Relaxed surfaces of Zr2NiGa3 (Cm)

Miller indices refer to the conventional cell with roughly a = 9.9 Å, b = 4.2 Å, c = 6.6 Å, beta = 131.3°. A slab's termination, or an adsorbate's site, needn't be the most stable one. Unless it was free, the lattice is the bulk crystal's, which may come from another functional.

A (11-2) slab (9 Ga, 3 Ni and 6 Zr atoms), relaxed in RPBE with the first 9 atoms held:
18
Lattice="5.3923 0 0 1.9076 7.8269 0 0 0 21.1076" pbc="T T F"
Ga 2.92 6.327 6.676
Ga 2.717 3.835 7.007
Zr 5.494 5.068 7.014
Zr 1.712 1.193 7.118
Ni 4.742 2.491 7.088
Ga 4.423 0.03 7.162
Ni 4.509 6.973 8.711
Ga 1.275 3.3 9.281
Zr 4.012 1.856 9.351
Zr 1.815 6.182 9.537
Ga 4.515 4.755 9.673
Ga 1.293 0.836 9.953
Ni 2.878 4.045 11.26
Zr 4.288 6.705 11.69
Ga 4.965 0.318 11.866
Zr 5.596 3.244 11.9
Ga 2.811 1.778 12.152
Ga 1.442 5.644 12.4

A (11-2) slab with CO added as an adsorbate (1 C, 9 Ga, 3 Ni, 1 O and 6 Zr atoms), relaxed in RPBE with the first 11 atoms held:
20
Lattice="5.3923 0 0 1.9076 7.8269 0 0 0 21.1076" pbc="T T F"
Ga 1.459 5.642 6.21
Ga 2.825 1.772 6.47
Zr 5.612 3.243 6.714
Ga 4.999 0.315 6.776
Zr 4.308 6.708 6.924
Ni 2.904 4.045 7.359
Ga 1.331 0.818 8.711
Ga 4.553 4.771 8.948
Zr 1.847 6.152 9.074
Zr 4.012 1.856 9.257
Ga 1.275 3.3 9.326
Ni 4.575 6.946 9.943
Ga 2.856 3.934 11.289
Ga 6.366 7.767 11.389
Zr 1.693 1.335 11.606
Ni 4.546 2.301 11.72
Zr 5.568 4.919 11.732
Ga 3.035 6.362 11.95
C 0.772 2.863 12.829
O 5.785 3.79 13.617

A (11-2) slab with CO added as an adsorbate (1 C, 9 Ga, 3 Ni, 1 O and 6 Zr atoms), relaxed in RPBE with the first 11 atoms held:
20
Lattice="5.3923 0 0 1.9076 7.8269 0 0 0 21.1076" pbc="T T F"
Ga 1.459 5.642 6.21
Ga 2.825 1.772 6.47
Zr 5.612 3.243 6.714
Ga 4.999 0.315 6.776
Zr 4.308 6.708 6.924
Ni 2.904 4.045 7.359
Ga 1.331 0.818 8.711
Ga 4.553 4.771 8.948
Zr 1.847 6.152 9.074
Zr 4.012 1.856 9.257
Ga 1.275 3.3 9.326
Ni 4.552 6.977 9.922
Ga 2.844 3.964 11.324
Ga 6.359 7.783 11.368
Zr 1.729 1.287 11.638
Ni 4.556 2.361 11.683
Zr 5.597 4.875 11.693
Ga 3.045 6.373 11.955
C 6.091 3.102 12.834
O 1.171 2.176 13.573
